Relaxed structures from a DFT study of Zn at the coincidence interface of Ru(0001) with N-terminated TiN(111)

They can include metastable forms and reference structures, such as a clean host or a free molecule. Learned potentials proposed many of the starting structures, and made any amorphous part.

A periodic cell (N52Ru95Ti39Zn), relaxed in r2SCAN with the first 42 atoms held:
187
Lattice="10.8172 0 0 -5.4086 9.368 0 0 0 21.232" pbc="T T T"
Ti 9.142 0.447 17.533
Ti 2.053 4.12 17.533
Ti -0.006 6.266 17.526
Ti 2.904 6.96 17.526
Ti -2.039 8.423 17.533
Ti 0.849 9.133 17.526
Ti 4.146 1.973 17.613
Ti 7.047 2.635 17.568
Ti -0.863 3.334 17.613
Ti 4.995 4.84 17.568
Ti -2.886 5.515 17.568
Ti 5.872 7.684 17.613
Ti 1.249 1.207 17.658
N 6.658 4.33 18.434
N 5.812 1.442 18.498
N 8.687 2.13 18.496
N 3.737 3.673 18.496
N -1.236 5.042 18.498
N 4.58 6.506 18.498
N -3.269 7.188 18.496
N 1.652 5.78 18.646
N -0.401 7.94 18.646
N 2.496 8.638 18.646
N 2.963 0.699 18.653
N 0.832 2.946 18.653
N 5.36 9.345 18.653
Ru 1.287 4.35 20.306
Ru -1.457 8.971 20.306
Ru 3.917 9.037 20.306
Ru 2.669 1.918 20.371
Ru 5.381 1.933 20.412
Ru 8.085 2.048 20.424
Ru -0.076 2.082 20.371
Ru 3.967 4.235 20.424
Ru 6.658 4.33 20.426
Ru -1.445 4.423 20.412
Ru 2.571 6.641 20.393
Ru 5.22 6.634 20.412
Ru -2.897 6.708 20.424
Ru -0.116 6.714 20.393
Ru -4.254 8.991 20.371
Ru 1.291 9.004 20.393
Ru -0.107 0.438 1.209
Ru 2.592 0.422 1.212
Ru 5.295 0.418 1.226
Ru 8.013 0.434 1.21
Ru -1.44 2.78 1.239
Ru 1.259 2.771 1.21
Ru 3.95 2.756 1.242
Ru -2.814 5.115 1.248
Ru -0.088 5.111 1.22
Ru 2.602 5.109 1.211
Ru 5.307 5.107 1.249
Ru -4.176 7.469 1.238
Ru -1.461 7.46 1.213
Ru 1.248 7.457 1.208
Ru 3.949 7.471 1.232
Ru 6.66 2.777 1.251
Ru 1.254 4.338 3.341
Ru -0.107 6.681 3.341
Ru 2.601 6.677 3.345
Ru -1.458 9.014 3.344
Ru 3.946 9.026 3.345
Ru -0.1 1.998 3.356
Ru 2.602 1.989 3.361
Ru 5.313 1.99 3.362
Ru 8.009 2 3.354
Ru -1.457 4.347 3.356
Ru 3.957 4.335 3.369
Ru 6.658 4.336 3.361
Ru -2.812 6.677 3.352
Ru 5.296 6.674 3.36
Ru -4.167 9.019 3.37
Ru 1.252 9.021 3.355
Ru -0.106 0.433 5.503
Ru 2.599 0.442 5.502
Ru 5.301 0.439 5.527
Ru 7.997 0.44 5.508
Ru -1.459 2.772 5.497
Ru 1.24 2.779 5.496
Ru 3.946 2.788 5.506
Ru 6.645 2.786 5.509
Ru -2.81 5.115 5.506
Ru -0.106 5.118 5.517
Ru 2.596 5.122 5.505
Ru 5.31 5.127 5.511
Ru -4.152 7.468 5.493
Ru -1.453 7.464 5.511
Ru 1.242 7.468 5.506
Ru 3.955 7.465 5.537
Ru -0.11 1.997 7.599
Ru 2.593 2.005 7.609
Ru 5.299 2.01 7.65
Ru 7.982 2.015 7.632
Ru -1.469 4.334 7.646
Ru 1.244 4.335 7.608
Ru 3.972 4.372 7.645
Ru -2.802 6.654 7.627
Ru -0.095 6.682 7.646
Ru 2.596 6.7 7.622
Ru 5.31 6.681 7.639
Ru -4.158 9.022 7.612
Ru -1.468 9.026 7.615
Ru 3.938 9.024 7.613
Ru 6.647 4.344 7.68
Ru 1.244 9.015 7.666
Ru -0.067 0.393 9.663
Ru 7.967 0.436 9.728
Ru 2.622 0.491 9.662
Ru 5.288 0.476 9.706
Ru -1.498 2.669 9.682
Ru 1.186 2.779 9.651
Ru 3.879 2.88 9.686
Ru -0.139 5.096 9.697
Ru 2.529 5.143 9.678
Ru -4.002 7.471 9.693
Ru -1.408 7.487 9.671
Ru 6.579 2.746 9.77
Ru -2.744 5.075 9.789
Ru 5.292 5.201 9.832
Ru 1.204 7.466 9.777
Zn 3.954 7.479 9.769
N 6.666 4.33 11.322
N 5.856 1.421 11.482
N -1.231 5.085 11.475
N 1.674 5.794 11.468
N 4.556 6.489 11.506
N -0.375 7.933 11.454
N 2.495 8.624 11.472
N 10.777 0.006 11.624
N 2.919 0.688 11.632
N 8.776 2.156 11.57
N 0.866 2.905 11.63
N 3.743 3.566 11.586
N -3.346 7.236 11.59
Ti 7.527 0.952 12.54
Ti -0.388 1.709 12.512
Ti 2.517 2.375 12.512
Ti 5.437 3.078 12.501
Ti 8.359 3.873 12.489
Ti 0.433 4.595 12.541
Ti 3.316 5.262 12.518
Ti 6.212 6.008 12.481
Ti -1.657 6.769 12.533
Ti -3.78 8.895 12.507
Ti 4.602 0.224 12.551
Ti 1.264 7.453 12.586
Ti 4.137 8.161 12.589
N 4.173 1.929 13.849
N 7.076 2.654 13.811
N -0.836 3.37 13.841
N 5.01 4.804 13.813
N -2.909 5.521 13.808
N 0 6.248 13.826
N 2.918 6.96 13.836
N 0.839 9.134 13.831
N 9.157 0.475 13.859
N 1.25 1.203 13.895
N 2.079 4.092 13.854
N 5.833 7.678 13.851
N -2.066 8.415 13.854
Ti 5.825 1.424 15.039
Ti 8.732 2.158 15.034
Ti 3.748 3.614 15.041
Ti 6.667 4.323 15.006
Ti -1.226 5.055 15.036
Ti 1.673 5.793 15.041
Ti 4.568 6.5 15.041
Ti -3.318 7.206 15.036
Ti -0.395 7.912 15.044
Ti -0.001 -0.001 15.08
Ti 2.923 0.724 15.07
Ti 0.828 2.891 15.071
Ti 2.475 8.642 15.052
N 7.497 0.963 16.242
N 5.409 3.125 16.21
N 8.329 3.847 16.211
N 3.326 5.285 16.24
N 6.245 6.012 16.211
N -1.66 6.736 16.239
N 4.581 0.245 16.256
N -0.401 1.687 16.286
N 2.492 2.397 16.284
N 0.418 4.569 16.255
N 1.25 7.45 16.267
N 4.163 8.17 16.259
N -3.746 8.903 16.285

A periodic cell (N52Ru95Ti39Zn), relaxed in r2SCAN with the first 42 atoms held:
187
Lattice="10.8172 0 0 -5.4086 9.368 0 0 0 21.232" pbc="T T T"
Ti 9.142 0.447 17.533
Ti 2.053 4.12 17.533
Ti -0.006 6.266 17.526
Ti 2.904 6.96 17.526
Ti -2.039 8.423 17.533
Ti 0.849 9.133 17.526
Ti 4.146 1.973 17.613
Ti 7.047 2.635 17.568
Ti -0.863 3.334 17.613
Ti 4.995 4.84 17.568
Ti -2.886 5.515 17.568
Ti 5.872 7.684 17.613
Ti 1.249 1.207 17.658
N 6.658 4.33 18.434
N 5.812 1.442 18.498
N 8.687 2.13 18.496
N 3.737 3.673 18.496
N -1.236 5.042 18.498
N 4.58 6.506 18.498
N -3.269 7.188 18.496
N 1.652 5.78 18.646
N -0.401 7.94 18.646
N 2.496 8.638 18.646
N 2.963 0.699 18.653
N 0.832 2.946 18.653
N 5.36 9.345 18.653
Ru 1.287 4.35 20.306
Ru -1.457 8.971 20.306
Ru 3.917 9.037 20.306
Ru 2.669 1.918 20.371
Ru 5.381 1.933 20.412
Ru 8.085 2.048 20.424
Ru -0.076 2.082 20.371
Ru 3.967 4.235 20.424
Ru 6.658 4.33 20.426
Ru -1.445 4.423 20.412
Ru 2.571 6.641 20.393
Ru 5.22 6.634 20.412
Ru -2.897 6.708 20.424
Ru -0.116 6.714 20.393
Ru -4.254 8.991 20.371
Ru 1.291 9.004 20.393
Ru -0.107 0.442 1.224
Ru 2.591 0.424 1.208
Ru 5.293 0.421 1.223
Ru 8.013 0.438 1.209
Ru -1.442 2.781 1.239
Ru 1.258 2.772 1.207
Ru 3.947 2.758 1.242
Ru -2.818 5.118 1.249
Ru -0.09 5.114 1.221
Ru 2.6 5.111 1.213
Ru -4.178 7.469 1.237
Ru -1.462 7.461 1.211
Ru 1.246 7.458 1.207
Ru 3.948 7.474 1.222
Ru 6.661 2.78 1.252
Ru 5.304 5.112 1.253
Ru 1.252 4.343 3.34
Ru -0.11 6.684 3.338
Ru 2.598 6.681 3.339
Ru -1.461 9.019 3.339
Ru 1.247 9.027 3.34
Ru 3.942 9.03 3.343
Ru -0.105 2.004 3.36
Ru 2.6 1.992 3.372
Ru 5.309 1.995 3.361
Ru 8.008 2.002 3.366
Ru 3.953 4.338 3.36
Ru 6.653 4.342 3.366
Ru -1.46 4.353 3.355
Ru -2.816 6.681 3.352
Ru 5.291 6.68 3.372
Ru -4.169 9.024 3.359
Ru -0.109 0.441 5.507
Ru 2.596 0.449 5.492
Ru 7.996 0.446 5.507
Ru 5.294 0.451 5.516
Ru -1.466 2.787 5.492
Ru 1.24 2.792 5.489
Ru 3.937 2.793 5.507
Ru 6.642 2.796 5.514
Ru -2.818 5.123 5.503
Ru -0.11 5.127 5.516
Ru 2.593 5.136 5.512
Ru 5.304 5.142 5.518
Ru -4.164 7.468 5.495
Ru -1.46 7.471 5.512
Ru 1.242 7.472 5.51
Ru 3.946 7.473 5.519
Ru -0.122 1.987 7.59
Ru 2.576 2.01 7.616
Ru 5.293 2.027 7.645
Ru 7.98 2.022 7.638
Ru -1.475 4.353 7.636
Ru 1.246 4.356 7.605
Ru 3.965 4.375 7.64
Ru -2.814 6.668 7.63
Ru -0.105 6.69 7.64
Ru 2.59 6.709 7.648
Ru -4.171 9.042 7.596
Ru -1.469 9.033 7.606
Ru 1.226 9.033 7.642
Ru 3.946 9.056 7.609
Ru 6.644 4.359 7.68
Ru 5.295 6.707 7.675
Ru 7.94 0.424 9.697
Ru 2.655 0.495 9.663
Ru 5.283 0.501 9.684
Ru -1.516 2.708 9.697
Ru 1.187 2.811 9.654
Ru 3.867 2.881 9.685
Ru -0.148 5.097 9.694
Ru 2.536 5.178 9.685
Ru -4.035 7.464 9.697
Ru -1.41 7.501 9.683
Ru 1.23 7.487 9.715
Zn -0.072 0.419 9.754
Ru 6.565 2.765 9.788
Ru -2.745 5.086 9.766
Ru 5.283 5.239 9.809
Ru 3.936 7.477 9.757
N 6.651 4.326 11.311
N 2.522 8.604 11.439
N 5.864 1.409 11.478
N -1.228 5.076 11.481
N 1.662 5.774 11.486
N 4.552 6.48 11.48
N -0.381 7.921 11.47
N 2.912 0.68 11.631
N 8.786 2.13 11.564
N 0.861 2.887 11.63
N 3.738 3.556 11.589
N -3.346 7.23 11.589
N 10.796 0.001 11.681
Ti 4.605 0.215 12.536
Ti 7.539 0.934 12.537
Ti -0.395 1.695 12.545
Ti 2.51 2.361 12.511
Ti 5.431 3.071 12.497
Ti 8.353 3.857 12.46
Ti 0.44 4.582 12.542
Ti 3.316 5.246 12.523
Ti 6.217 6.005 12.503
Ti -1.664 6.75 12.526
Ti -3.772 8.882 12.532
Ti 1.255 7.439 12.572
Ti 4.152 8.154 12.581
N 4.176 1.923 13.847
N 7.075 2.645 13.803
N -0.839 3.361 13.845
N 5.006 4.8 13.811
N -2.91 5.508 13.804
N 0.002 6.24 13.825
N 2.919 6.956 13.834
N 0.841 9.126 13.825
N 9.153 0.468 13.866
N 1.259 1.202 13.91
N 2.077 4.084 13.858
N 5.835 7.666 13.857
N -2.065 8.408 13.857
Ti 5.827 1.417 15.035
Ti 8.729 2.155 15.041
Ti 3.751 3.612 15.038
Ti 6.664 4.318 15
Ti -1.228 5.046 15.03
Ti 1.673 5.79 15.042
Ti 4.566 6.491 15.045
Ti -3.315 7.199 15.043
Ti -0.392 7.908 15.039
Ti 2.476 8.638 15.047
Ti 2.929 0.724 15.077
Ti 0.832 2.886 15.08
Ti 5.413 9.358 15.081
N 7.496 0.958 16.241
N 5.41 3.12 16.21
N 8.328 3.842 16.21
N 3.326 5.282 16.241
N 6.246 6.006 16.211
N -1.659 6.732 16.238
N 4.584 0.241 16.256
N -0.401 1.683 16.288
N 2.494 2.394 16.286
N 0.417 4.568 16.255
N 1.251 7.447 16.265
N 4.163 8.165 16.259
N -3.744 8.899 16.287

A periodic cell (N52Ru95Ti39Zn), relaxed in r2SCAN with the first 42 atoms held:
187
Lattice="10.8172 0 0 -5.4086 9.368 0 0 0 21.232" pbc="T T T"
Ti 9.142 0.447 17.533
Ti 2.053 4.12 17.533
Ti -0.006 6.266 17.526
Ti 2.904 6.96 17.526
Ti -2.039 8.423 17.533
Ti 0.849 9.133 17.526
Ti 4.146 1.973 17.613
Ti 7.047 2.635 17.568
Ti -0.863 3.334 17.613
Ti 4.995 4.84 17.568
Ti -2.886 5.515 17.568
Ti 5.872 7.684 17.613
Ti 1.249 1.207 17.658
N 6.658 4.33 18.434
N 5.812 1.442 18.498
N 8.687 2.13 18.496
N 3.737 3.673 18.496
N -1.236 5.042 18.498
N 4.58 6.506 18.498
N -3.269 7.188 18.496
N 1.652 5.78 18.646
N -0.401 7.94 18.646
N 2.496 8.638 18.646
N 2.963 0.699 18.653
N 0.832 2.946 18.653
N 5.36 9.345 18.653
Ru 1.287 4.35 20.306
Ru -1.457 8.971 20.306
Ru 3.917 9.037 20.306
Ru 2.669 1.918 20.371
Ru 5.381 1.933 20.412
Ru 8.085 2.048 20.424
Ru -0.076 2.082 20.371
Ru 3.967 4.235 20.424
Ru 6.658 4.33 20.426
Ru -1.445 4.423 20.412
Ru 2.571 6.641 20.393
Ru 5.22 6.634 20.412
Ru -2.897 6.708 20.424
Ru -0.116 6.714 20.393
Ru -4.254 8.991 20.371
Ru 1.291 9.004 20.393
Ru -0.108 0.436 1.209
Ru 2.595 0.419 1.21
Ru 5.293 0.415 1.221
Ru 8.014 0.429 1.21
Ru -1.442 2.776 1.245
Ru 1.258 2.768 1.209
Ru 3.95 2.753 1.244
Ru -0.087 5.107 1.22
Ru 2.6 5.106 1.21
Ru -4.174 7.463 1.245
Ru -1.46 7.457 1.21
Ru 1.248 7.453 1.21
Ru 3.947 7.47 1.22
Ru 6.661 2.777 1.252
Ru -2.816 5.111 1.252
Ru 5.309 5.104 1.252
Ru 1.254 4.332 3.342
Ru -0.106 6.673 3.347
Ru 2.601 6.67 3.346
Ru -1.456 9.008 3.342
Ru 1.25 9.015 3.347
Ru 3.948 9.017 3.341
Ru -0.102 1.993 3.356
Ru 2.604 1.983 3.356
Ru 5.31 1.98 3.355
Ru 8.012 1.99 3.353
Ru -1.452 4.339 3.355
Ru 3.953 4.326 3.353
Ru 6.658 4.33 3.382
Ru -2.812 6.673 3.353
Ru 5.295 6.671 3.354
Ru -4.167 9.012 3.355
Ru -0.104 0.422 5.492
Ru 2.602 0.433 5.492
Ru 5.298 0.433 5.523
Ru 8.006 0.423 5.51
Ru -1.46 2.766 5.506
Ru 1.241 2.771 5.493
Ru 3.948 2.774 5.505
Ru 6.647 2.778 5.479
Ru -2.813 5.102 5.481
Ru -0.107 5.106 5.523
Ru 2.595 5.115 5.51
Ru 5.314 5.115 5.479
Ru -4.158 7.454 5.506
Ru -1.453 7.455 5.51
Ru 1.246 7.454 5.511
Ru 3.957 7.456 5.523
Ru -0.107 1.979 7.603
Ru 2.592 1.994 7.604
Ru 7.99 1.997 7.632
Ru 1.254 4.328 7.62
Ru 3.968 4.342 7.633
Ru -2.809 6.653 7.632
Ru -0.095 6.669 7.648
Ru 2.596 6.685 7.649
Ru -4.153 9.017 7.603
Ru -1.463 9.009 7.62
Ru 1.238 9.006 7.648
Ru 3.95 9.022 7.621
Ru 5.297 1.999 7.657
Ru -1.464 4.32 7.657
Zn 6.655 4.331 7.728
Ru 5.314 6.672 7.657
Ru -0.071 0.378 9.66
Ru 7.996 0.373 9.682
Ru 2.625 0.48 9.659
Ru 5.283 0.456 9.694
Ru -1.5 2.658 9.676
Ru 1.188 2.767 9.66
Ru 3.876 2.86 9.676
Ru -0.122 5.078 9.693
Ru 2.555 5.149 9.681
Ru -4.047 7.472 9.676
Ru -1.407 7.472 9.681
Ru 1.244 7.453 9.741
Ru 3.985 7.457 9.697
Ru 6.566 2.704 9.937
Ru -2.709 5.065 9.938
Ru 5.291 5.223 9.941
N 6.658 4.328 11.266
N 5.851 1.44 11.468
N -1.253 5.077 11.469
N 1.654 5.789 11.472
N 4.559 6.475 11.469
N -0.392 7.936 11.469
N 2.489 8.632 11.469
N 10.783 0.019 11.63
N 2.921 0.691 11.629
N 8.785 2.186 11.581
N 0.861 2.913 11.63
N 3.737 3.559 11.582
N -3.364 7.245 11.58
Ti 7.538 0.957 12.521
Ti -0.392 1.712 12.507
Ti 2.507 2.376 12.507
Ti 3.299 5.254 12.52
Ti -1.676 6.779 12.522
Ti -3.775 8.902 12.506
Ti 4.602 0.23 12.552
Ti 5.403 3.087 12.556
Ti 8.362 3.865 12.556
Ti 0.422 4.6 12.551
Ti 6.212 6.04 12.555
Ti 1.249 7.454 12.577
Ti 4.135 8.161 12.552
N 4.17 1.935 13.847
N 7.073 2.655 13.813
N -0.841 3.373 13.848
N 5 4.808 13.813
N -2.917 5.527 13.812
N -0.008 6.254 13.823
N 2.917 6.963 13.824
N 5.828 7.682 13.847
N 0.84 9.141 13.824
N 9.157 0.474 13.851
N 1.249 1.208 13.899
N 2.069 4.094 13.851
N -2.069 8.423 13.851
Ti 5.832 1.43 15.039
Ti 8.726 2.162 15.038
Ti 3.746 3.624 15.038
Ti 6.658 4.33 15.023
Ti -1.236 5.065 15.038
Ti 1.67 5.799 15.04
Ti 4.56 6.496 15.039
Ti -3.315 7.205 15.037
Ti -0.394 7.915 15.041
Ti 2.471 8.645 15.041
Ti 2.926 0.734 15.07
Ti 0.819 2.897 15.07
Ti 5.41 9.36 15.07
N 7.497 0.96 16.242
N 5.406 3.126 16.216
N 8.327 3.848 16.216
N 3.319 5.289 16.242
N 6.242 6.017 16.215
N -1.659 6.742 16.242
N 4.581 0.247 16.254
N -0.402 1.684 16.284
N 2.487 2.399 16.284
N 0.415 4.573 16.254
N 1.249 7.453 16.265
N 4.16 8.171 16.254
N -3.746 8.908 16.284

A slab (N52Ru96Ti39Zn), relaxed in r2SCAN with the first 42 atoms held:
188
Lattice="10.8172 0 0 -5.4086 9.368 0 0 0 32.32" pbc="T T F"
Ti 9.144 0.447 12.426
Ti 2.055 4.119 12.426
Ti -0.004 6.265 12.419
Ti 2.906 6.959 12.419
Ti -2.037 8.423 12.426
Ti 0.85 9.132 12.419
Ti 4.148 1.972 12.506
Ti 7.049 2.635 12.461
Ti -0.861 3.333 12.506
Ti 4.997 4.84 12.461
Ti -2.885 5.514 12.461
Ti 5.874 7.683 12.506
Ti 1.251 1.207 12.551
N 6.66 4.33 13.327
N 5.814 1.442 13.391
N 8.689 2.129 13.389
N 3.739 3.672 13.389
N -1.234 5.041 13.391
N 4.582 6.506 13.391
N -3.267 7.187 13.389
N 2.965 0.698 13.546
N 0.834 2.946 13.546
N 1.654 5.78 13.539
N -0.399 7.939 13.539
N 2.498 8.637 13.539
N 5.362 9.345 13.546
Ru 1.289 4.349 15.199
Ru -1.455 8.971 15.199
Ru 3.919 9.037 15.199
Ru 2.671 1.917 15.264
Ru 5.382 1.933 15.306
Ru 8.087 2.047 15.318
Ru -0.074 2.081 15.264
Ru 3.969 4.234 15.318
Ru 6.66 4.33 15.319
Ru -1.444 4.422 15.306
Ru 2.573 6.64 15.287
Ru 5.222 6.634 15.306
Ru -2.895 6.707 15.318
Ru -0.114 6.713 15.287
Ru -4.252 8.99 15.264
Ru 1.293 9.004 15.287
Zn 9.168 0.491 5.399
N 2.545 8.695 6.448
N 10.772 0.024 6.462
N 2.899 0.724 6.503
N 5.831 1.444 6.521
N 8.759 2.112 6.456
N 0.829 2.882 6.532
N 3.745 3.608 6.498
N 6.672 4.321 6.487
N -1.247 5.04 6.49
N 1.67 5.783 6.487
N 4.584 6.501 6.52
N -3.329 7.223 6.492
N -0.407 7.936 6.487
Ti 8.329 3.846 7.246
Ti 1.251 7.457 7.238
Ti 4.556 0.235 7.28
Ti 2.515 2.41 7.292
Ti 5.404 3.143 7.274
Ti 0.425 4.591 7.278
Ti 3.328 5.281 7.274
Ti 6.265 6 7.271
Ti -1.66 6.729 7.26
Ti -3.744 8.89 7.262
Ti 7.412 0.991 7.384
Ti -0.352 1.745 7.408
Ti 4.185 8.1 7.391
N 0.007 6.251 8.748
N 9.164 0.486 8.828
N 1.239 1.204 8.794
N 4.148 1.929 8.784
N 7.087 2.641 8.765
N -0.831 3.355 8.773
N 2.086 4.093 8.783
N 5.002 4.799 8.774
N -2.914 5.528 8.758
N 2.922 6.983 8.757
N 5.825 7.705 8.773
N -2.083 8.42 8.766
N 0.844 9.138 8.755
Ti 5.793 1.432 9.944
Ti 3.737 3.616 9.925
Ti 6.665 4.318 9.896
Ti -1.213 5.042 9.919
Ti 1.681 5.794 9.913
Ti 4.581 6.497 9.948
Ti -3.316 7.212 9.918
Ti -0.406 7.929 9.91
Ti 2.49 8.654 9.938
Ti 0.002 0.004 9.976
Ti 2.897 0.737 9.953
Ti 8.742 2.149 9.951
Ti 0.841 2.898 9.976
N 4.575 0.239 11.143
N 7.486 0.964 11.135
N 5.407 3.125 11.109
N 8.33 3.851 11.107
N 0.421 4.577 11.143
N 3.328 5.291 11.129
N 6.247 6.014 11.106
N -1.658 6.735 11.117
N 1.246 7.45 11.14
N -0.401 1.693 11.185
N 2.497 2.399 11.178
N 4.162 8.17 11.153
N -3.744 8.898 11.175
Ru -0.106 0.438 17.337
Ru 2.593 0.418 17.337
Ru 5.294 0.414 17.346
Ru 8.016 0.43 17.336
Ru 1.261 2.765 17.336
Ru -0.085 5.107 17.346
Ru 2.602 5.104 17.336
Ru -1.46 7.456 17.336
Ru 1.249 7.452 17.334
Ru 3.948 7.469 17.346
Ru -1.437 2.775 17.364
Ru 3.951 2.75 17.364
Ru 6.663 2.775 17.373
Ru -2.815 5.112 17.373
Ru 5.309 5.103 17.373
Ru -4.174 7.464 17.364
Ru -0.098 1.991 19.491
Ru 2.603 1.98 19.491
Ru 5.313 1.983 19.484
Ru 8.014 1.993 19.484
Ru -1.455 4.337 19.484
Ru 1.255 4.326 19.472
Ru 3.957 4.322 19.485
Ru 6.658 4.329 19.495
Ru -2.814 6.671 19.485
Ru -0.106 6.671 19.466
Ru 2.603 6.668 19.466
Ru 5.299 6.667 19.484
Ru -4.166 9.015 19.491
Ru -1.46 9.009 19.472
Ru 1.251 9.015 19.466
Ru 3.953 9.02 19.472
Ru -0.106 0.426 21.64
Ru 2.601 0.426 21.64
Ru 5.304 0.423 21.637
Ru 8.008 0.423 21.632
Ru -1.455 2.768 21.634
Ru 1.247 2.77 21.64
Ru 3.951 2.767 21.634
Ru 6.657 2.767 21.639
Ru -2.808 5.112 21.639
Ru -0.102 5.113 21.637
Ru 2.596 5.112 21.632
Ru 5.302 5.111 21.639
Ru -4.162 7.454 21.634
Ru -1.454 7.455 21.633
Ru 1.247 7.453 21.626
Ru 3.949 7.454 21.637
Ru -0.106 1.987 23.771
Ru 2.597 1.987 23.771
Ru 5.302 1.987 23.769
Ru 8.008 1.987 23.768
Ru -1.458 4.329 23.769
Ru 1.246 4.33 23.766
Ru 3.949 4.329 23.768
Ru 6.654 4.33 23.77
Ru -2.811 6.673 23.769
Ru -0.106 6.673 23.767
Ru 2.597 6.671 23.767
Ru 5.302 6.672 23.769
Ru -4.163 9.014 23.771
Ru -1.458 9.014 23.767
Ru 1.247 9.013 23.767
Ru 3.95 9.014 23.767
Ru -0.104 0.426 25.817
Ru 2.598 0.428 25.817
Ru 5.306 0.425 25.814
Ru 8.007 0.425 25.814
Ru -1.457 2.769 25.813
Ru 1.246 2.768 25.817
Ru 3.951 2.768 25.813
Ru 6.656 2.767 25.812
Ru -2.809 5.112 25.812
Ru -0.105 5.114 25.814
Ru 2.598 5.112 25.814
Ru 5.302 5.111 25.812
Ru -4.163 7.453 25.813
Ru -1.456 7.454 25.814
Ru 1.247 7.452 25.812
Ru 3.948 7.452 25.814
